Relaxed structures from a DFT study of Ta(CH3)Cl adsorbed on N-terminated ε-TaN(10-11)

They can include metastable forms and reference structures, such as a clean host or a free molecule. Learned potentials proposed many of the starting structures, and made any amorphous part.

A slab (CClH3N48Ta49), relaxed in rev-vdW-DF2 with the first 56 atoms held:
102
Lattice="10.7408 0 0 0 10.4199 0 0 0 25" pbc="T T F"
N 3.712 1.023 6
N 9.083 3.628 6
N 3.712 6.233 6
N 9.083 8.838 6
Ta 5.541 0 6.553
Ta 0.17 2.605 6.553
Ta 5.541 5.21 6.553
Ta 0.17 7.815 6.553
Ta 2.224 0 6.961
N 7.594 0.559 6.961
Ta 7.594 2.605 6.961
N 2.224 3.164 6.961
Ta 2.224 5.21 6.961
N 7.594 5.769 6.961
Ta 7.594 7.815 6.961
N 2.224 8.374 6.961
Ta 9.648 0 7.369
Ta 4.277 2.605 7.369
Ta 9.648 5.21 7.369
Ta 4.277 7.815 7.369
N 0.735 1.023 7.922
N 6.106 3.628 7.922
N 0.735 6.233 7.922
N 6.106 8.838 7.922
N 5.292 1.023 8.447
N 10.662 3.628 8.447
N 5.292 6.233 8.447
N 10.662 8.838 8.447
Ta 7.12 0 9
Ta 1.75 2.605 9
Ta 7.12 5.21 9
Ta 1.75 7.815 9
Ta 3.803 0 9.408
N 9.174 0.559 9.408
Ta 9.174 2.605 9.408
N 3.803 3.164 9.408
Ta 3.803 5.21 9.408
N 9.174 5.769 9.408
Ta 9.174 7.815 9.408
N 3.803 8.374 9.408
Ta 0.486 0 9.816
Ta 5.857 2.605 9.816
Ta 0.486 5.21 9.816
Ta 5.857 7.815 9.816
N 2.315 1.023 10.369
N 7.685 3.628 10.369
N 2.315 6.233 10.369
N 7.685 8.838 10.369
N 6.872 1.023 10.894
N 1.501 3.628 10.894
N 6.872 6.233 10.894
N 1.501 8.838 10.894
Ta 8.7 0 11.447
Ta 3.33 2.605 11.447
Ta 8.7 5.21 11.447
Ta 3.33 7.815 11.447
N 0.023 0.565 11.832
N 5.38 8.365 11.848
Ta 0.018 2.599 11.855
N 5.382 3.144 11.861
Ta 5.399 5.183 11.85
N 0.016 5.771 11.858
Ta 0.022 7.813 11.865
Ta 5.383 10.409 11.854
Ta 7.437 2.61 12.268
Ta 2.076 5.21 12.27
Ta 7.43 7.808 12.269
Ta 2.077 10.406 12.267
N 3.893 1.015 12.803
N 9.272 3.629 12.808
N 3.919 6.219 12.788
N 9.251 8.837 12.786
N 8.402 1.008 13.34
N 3.037 3.597 13.345
N 3.063 8.793 13.345
N 8.426 6.225 13.352
Ta 10.285 0.032 13.86
Ta 4.984 2.583 13.94
Ta 10.351 5.249 13.938
Ta 4.988 7.8 13.92
N 1.609 0.562 14.286
Ta 1.488 2.617 14.296
N 7.006 3.185 14.321
Ta 6.879 5.2 14.269
N 1.66 5.807 14.332
Ta 1.523 7.816 14.298
N 6.999 8.382 14.343
Ta 6.851 10.401 14.261
Ta 9.105 2.646 14.607
Ta 3.733 5.237 14.597
Ta 9.092 7.892 14.599
Ta 3.678 10.357 14.697
N 5.389 0.962 15.14
N 0.012 3.629 15.146
N 5.384 6.172 15.163
N 0.003 8.881 15.328
Ta 1.095 10.308 16.185
H 4.189 9.703 16.695
C 3.236 10.224 17.006
H 3.528 0.693 17.588
H 2.828 9.469 17.707
Cl 0.22 0.334 18.308

A slab (CClH3N48Ta49), relaxed in rev-vdW-DF2 with the first 56 atoms held:
102
Lattice="10.7408 0 0 0 10.4199 0 0 0 25" pbc="T T F"
N 3.712 1.023 6
N 9.083 3.628 6
N 3.712 6.233 6
N 9.083 8.838 6
Ta 5.541 0 6.553
Ta 0.17 2.605 6.553
Ta 5.541 5.21 6.553
Ta 0.17 7.815 6.553
Ta 2.224 0 6.961
N 7.594 0.559 6.961
Ta 7.594 2.605 6.961
N 2.224 3.164 6.961
Ta 2.224 5.21 6.961
N 7.594 5.769 6.961
Ta 7.594 7.815 6.961
N 2.224 8.374 6.961
Ta 9.648 0 7.369
Ta 4.277 2.605 7.369
Ta 9.648 5.21 7.369
Ta 4.277 7.815 7.369
N 0.735 1.023 7.922
N 6.106 3.628 7.922
N 0.735 6.233 7.922
N 6.106 8.838 7.922
N 5.292 1.023 8.447
N 10.662 3.628 8.447
N 5.292 6.233 8.447
N 10.662 8.838 8.447
Ta 7.12 0 9
Ta 1.75 2.605 9
Ta 7.12 5.21 9
Ta 1.75 7.815 9
Ta 3.803 0 9.408
N 9.174 0.559 9.408
Ta 9.174 2.605 9.408
N 3.803 3.164 9.408
Ta 3.803 5.21 9.408
N 9.174 5.769 9.408
Ta 9.174 7.815 9.408
N 3.803 8.374 9.408
Ta 0.486 0 9.816
Ta 5.857 2.605 9.816
Ta 0.486 5.21 9.816
Ta 5.857 7.815 9.816
N 2.315 1.023 10.369
N 7.685 3.628 10.369
N 2.315 6.233 10.369
N 7.685 8.838 10.369
N 6.872 1.023 10.894
N 1.501 3.628 10.894
N 6.872 6.233 10.894
N 1.501 8.838 10.894
Ta 8.7 0 11.447
Ta 3.33 2.605 11.447
Ta 8.7 5.21 11.447
Ta 3.33 7.815 11.447
N 0.009 5.761 11.848
N 5.393 8.38 11.832
N 0.011 0.539 11.861
Ta 0.029 2.578 11.85
N 5.386 3.166 11.858
Ta 5.393 5.208 11.865
Ta 0.013 7.803 11.854
Ta 5.389 10.414 11.855
Ta 2.066 0.005 12.268
Ta 7.446 2.605 12.27
Ta 2.06 5.203 12.268
Ta 7.447 7.801 12.268
N 3.901 1.024 12.807
N 9.29 3.614 12.788
N 3.88 6.232 12.786
N 9.263 8.83 12.803
N 8.408 0.992 13.345
N 8.434 6.188 13.345
N 3.032 8.823 13.34
N 3.055 3.62 13.352
Ta 4.98 2.644 13.938
Ta 10.358 5.195 13.92
Ta 4.914 7.847 13.861
Ta 10.355 10.398 13.94
Ta 6.859 0.013 14.295
N 1.636 0.58 14.321
Ta 1.508 2.595 14.269
N 7.03 3.202 14.332
Ta 6.894 5.21 14.298
N 1.629 5.777 14.343
Ta 1.48 7.796 14.261
N 6.979 8.378 14.287
Ta 3.735 0.041 14.607
Ta 9.104 2.632 14.597
Ta 3.721 5.286 14.599
Ta 9.048 7.752 14.697
N 5.382 1.024 15.146
N 0.019 8.777 15.14
N 0.014 3.567 15.163
N 5.374 6.275 15.327
Ta 6.466 7.701 16.186
H 9.561 7.101 16.697
C 8.609 7.622 17.006
H 8.901 8.516 17.582
H 8.203 6.872 17.713
Cl 5.59 8.142 18.31

A slab (CClH3N48Ta49), relaxed in rev-vdW-DF2 with the first 56 atoms held:
102
Lattice="10.7408 0 0 0 10.4199 0 0 0 25" pbc="T T F"
N 3.712 1.023 6
N 9.083 3.628 6
N 3.712 6.233 6
N 9.083 8.838 6
Ta 5.541 0 6.553
Ta 0.17 2.605 6.553
Ta 5.541 5.21 6.553
Ta 0.17 7.815 6.553
Ta 2.224 0 6.961
N 7.594 0.559 6.961
Ta 7.594 2.605 6.961
N 2.224 3.164 6.961
Ta 2.224 5.21 6.961
N 7.594 5.769 6.961
Ta 7.594 7.815 6.961
N 2.224 8.374 6.961
Ta 9.648 0 7.369
Ta 4.277 2.605 7.369
Ta 9.648 5.21 7.369
Ta 4.277 7.815 7.369
N 0.735 1.023 7.922
N 6.106 3.628 7.922
N 0.735 6.233 7.922
N 6.106 8.838 7.922
N 5.292 1.023 8.447
N 10.662 3.628 8.447
N 5.292 6.233 8.447
N 10.662 8.838 8.447
Ta 7.12 0 9
Ta 1.75 2.605 9
Ta 7.12 5.21 9
Ta 1.75 7.815 9
Ta 3.803 0 9.408
N 9.174 0.559 9.408
Ta 9.174 2.605 9.408
N 3.803 3.164 9.408
Ta 3.803 5.21 9.408
N 9.174 5.769 9.408
Ta 9.174 7.815 9.408
N 3.803 8.374 9.408
Ta 0.486 0 9.816
Ta 5.857 2.605 9.816
Ta 0.486 5.21 9.816
Ta 5.857 7.815 9.816
N 2.315 1.023 10.369
N 7.685 3.628 10.369
N 2.315 6.233 10.369
N 7.685 8.838 10.369
N 6.872 1.023 10.894
N 1.501 3.628 10.894
N 6.872 6.233 10.894
N 1.501 8.838 10.894
Ta 8.7 0 11.447
Ta 3.33 2.605 11.447
Ta 8.7 5.21 11.447
Ta 3.33 7.815 11.447
Ta 0.026 2.581 11.848
N 0.006 5.759 11.846
N 5.393 8.378 11.84
N 0.012 0.541 11.857
N 5.385 3.166 11.859
Ta 5.393 5.207 11.866
Ta 0.013 7.801 11.852
Ta 5.392 10.411 11.856
Ta 2.068 0.008 12.264
Ta 7.444 2.604 12.265
Ta 2.056 5.201 12.26
Ta 7.442 7.809 12.292
N 3.903 1.024 12.807
N 9.285 3.615 12.787
N 3.879 6.226 12.787
N 9.267 8.825 12.816
N 8.415 1.002 13.332
N 3.047 3.614 13.337
N 3.031 8.828 13.335
N 8.428 6.195 13.356
Ta 4.971 2.636 13.938
Ta 10.351 5.199 13.92
Ta 4.898 7.843 13.879
Ta 10.367 10.409 13.931
Ta 6.861 0.043 14.268
N 1.64 0.59 14.318
Ta 1.503 2.601 14.27
N 7.023 3.188 14.329
Ta 6.908 5.194 14.306
N 1.618 5.755 14.336
Ta 1.501 7.781 14.251
N 6.983 8.428 14.365
Ta 3.728 0.041 14.606
Ta 9.103 2.634 14.596
Ta 3.689 5.25 14.586
Ta 9.087 7.777 14.697
N 0.068 8.784 15.116
N 5.381 1.016 15.155
N 0.009 3.569 15.164
N 5.331 6.22 15.314
Ta 6.379 7.582 16.21
Cl 8.6 8.222 17.117
H 4.457 7.767 18.201
C 5.56 7.821 18.207
H 5.846 8.753 18.721
H 5.934 6.981 18.828

A slab (CClH3N48Ta49), relaxed in rev-vdW-DF2 with the first 56 atoms held:
102
Lattice="10.7408 0 0 0 10.4199 0 0 0 25" pbc="T T F"
N 3.712 1.023 6
N 9.083 3.628 6
N 3.712 6.233 6
N 9.083 8.838 6
Ta 5.541 0 6.553
Ta 0.17 2.605 6.553
Ta 5.541 5.21 6.553
Ta 0.17 7.815 6.553
Ta 2.224 0 6.961
N 7.594 0.559 6.961
Ta 7.594 2.605 6.961
N 2.224 3.164 6.961
Ta 2.224 5.21 6.961
N 7.594 5.769 6.961
Ta 7.594 7.815 6.961
N 2.224 8.374 6.961
Ta 9.648 0 7.369
Ta 4.277 2.605 7.369
Ta 9.648 5.21 7.369
Ta 4.277 7.815 7.369
N 0.735 1.023 7.922
N 6.106 3.628 7.922
N 0.735 6.233 7.922
N 6.106 8.838 7.922
N 5.292 1.023 8.447
N 10.662 3.628 8.447
N 5.292 6.233 8.447
N 10.662 8.838 8.447
Ta 7.12 0 9
Ta 1.75 2.605 9
Ta 7.12 5.21 9
Ta 1.75 7.815 9
Ta 3.803 0 9.408
N 9.174 0.559 9.408
Ta 9.174 2.605 9.408
N 3.803 3.164 9.408
Ta 3.803 5.21 9.408
N 9.174 5.769 9.408
Ta 9.174 7.815 9.408
N 3.803 8.374 9.408
Ta 0.486 0 9.816
Ta 5.857 2.605 9.816
Ta 0.486 5.21 9.816
Ta 5.857 7.815 9.816
N 2.315 1.023 10.369
N 7.685 3.628 10.369
N 2.315 6.233 10.369
N 7.685 8.838 10.369
N 6.872 1.023 10.894
N 1.501 3.628 10.894
N 6.872 6.233 10.894
N 1.501 8.838 10.894
Ta 8.7 0 11.447
Ta 3.33 2.605 11.447
Ta 8.7 5.21 11.447
Ta 3.33 7.815 11.447
N 5.376 3.154 11.846
N 0.023 5.773 11.84
Ta 5.397 10.396 11.848
N 0.015 0.561 11.859
Ta 0.023 2.602 11.866
Ta 5.384 5.196 11.852
Ta 0.022 7.806 11.856
N 5.382 8.356 11.857
Ta 2.074 0 12.265
Ta 7.426 2.596 12.26
Ta 2.072 5.204 12.292
Ta 7.438 7.823 12.264
N 3.915 1.01 12.787
N 9.249 3.621 12.787
N 3.897 6.22 12.816
N 9.273 8.839 12.807
N 8.417 1.009 13.337
N 8.402 6.223 13.335
N 3.045 8.817 13.332
N 3.058 3.59 13.357
Ta 10.341 0.031 13.938
Ta 4.981 2.594 13.92
Ta 10.268 5.238 13.879
Ta 4.997 7.804 13.931
N 1.653 0.583 14.329
Ta 1.537 2.589 14.306
N 6.989 3.151 14.336
Ta 6.871 5.176 14.251
Ta 1.49 7.858 14.268
N 7.01 8.405 14.318
Ta 6.874 10.416 14.27
N 1.613 5.823 14.366
Ta 3.732 0.029 14.596
Ta 9.059 2.646 14.586
Ta 9.098 7.856 14.606
Ta 3.717 5.172 14.698
N 5.438 6.18 15.116
N 5.379 0.964 15.164
N 0.011 8.831 15.155
N 10.701 3.615 15.315
Ta 1.006 4.982 16.209
Cl 3.226 5.621 17.116
C 0.183 5.24 18.201
H 9.821 5.179 18.193
H 0.461 6.181 18.701
H 0.561 4.412 18.835

A slab (CClH3N48Ta49), relaxed in rev-vdW-DF2 with the first 56 atoms held:
102
Lattice="10.7408 0 0 0 10.4199 0 0 0 25" pbc="T T F"
N 3.712 1.023 6
N 9.083 3.628 6
N 3.712 6.233 6
N 9.083 8.838 6
Ta 5.541 0 6.553
Ta 0.17 2.605 6.553
Ta 5.541 5.21 6.553
Ta 0.17 7.815 6.553
Ta 2.224 0 6.961
N 7.594 0.559 6.961
Ta 7.594 2.605 6.961
N 2.224 3.164 6.961
Ta 2.224 5.21 6.961
N 7.594 5.769 6.961
Ta 7.594 7.815 6.961
N 2.224 8.374 6.961
Ta 9.648 0 7.369
Ta 4.277 2.605 7.369
Ta 9.648 5.21 7.369
Ta 4.277 7.815 7.369
N 0.735 1.023 7.922
N 6.106 3.628 7.922
N 0.735 6.233 7.922
N 6.106 8.838 7.922
N 5.292 1.023 8.447
N 10.662 3.628 8.447
N 5.292 6.233 8.447
N 10.662 8.838 8.447
Ta 7.12 0 9
Ta 1.75 2.605 9
Ta 7.12 5.21 9
Ta 1.75 7.815 9
Ta 3.803 0 9.408
N 9.174 0.559 9.408
Ta 9.174 2.605 9.408
N 3.803 3.164 9.408
Ta 3.803 5.21 9.408
N 9.174 5.769 9.408
Ta 9.174 7.815 9.408
N 3.803 8.374 9.408
Ta 0.486 0 9.816
Ta 5.857 2.605 9.816
Ta 0.486 5.21 9.816
Ta 5.857 7.815 9.816
N 2.315 1.023 10.369
N 7.685 3.628 10.369
N 2.315 6.233 10.369
N 7.685 8.838 10.369
N 6.872 1.023 10.894
N 1.501 3.628 10.894
N 6.872 6.233 10.894
N 1.501 8.838 10.894
Ta 8.7 0 11.447
Ta 3.33 2.605 11.447
Ta 8.7 5.21 11.447
Ta 3.33 7.815 11.447
Ta 5.381 5.204 11.84
N 0.02 5.781 11.807
N 0.014 0.557 11.867
Ta 0.018 2.601 11.869
N 5.378 3.165 11.854
Ta 0.015 7.812 11.857
N 5.387 8.367 11.859
Ta 5.39 10.407 11.853
Ta 2.067 0.005 12.267
Ta 7.436 2.597 12.255
Ta 2.077 5.196 12.262
Ta 7.451 7.825 12.276
N 3.899 1.02 12.789
N 9.264 3.631 12.8
N 3.916 6.229 12.798
N 9.269 8.837 12.823
N 8.424 6.222 13.312
N 3.045 8.82 13.339
N 8.415 0.995 13.356
N 3.01 3.575 13.358
Ta 10.364 0.002 13.943
Ta 4.951 2.625 13.917
Ta 10.361 5.227 13.851
Ta 4.998 7.813 13.947
N 1.632 0.644 14.317
Ta 1.416 2.658 14.33
N 6.955 3.166 14.263
N 1.645 5.779 14.301
Ta 1.507 7.795 14.252
N 7.006 8.408 14.325
Ta 6.854 10.418 14.269
Ta 6.974 5.178 14.382
Ta 3.716 0.038 14.594
Ta 9.003 2.639 14.637
Ta 3.76 5.233 14.606
Ta 9.072 7.753 14.689
N 0.037 8.775 15.125
N 5.358 0.982 15.159
N 5.397 6.171 15.173
N 10.683 3.731 15.365
Ta 9.24 4.959 16.322
H 8.244 1.946 16.573
C 8.367 3.016 16.944
Cl 9.035 7.183 17.235
H 7.36 3.254 17.325
H 9.079 2.888 17.79
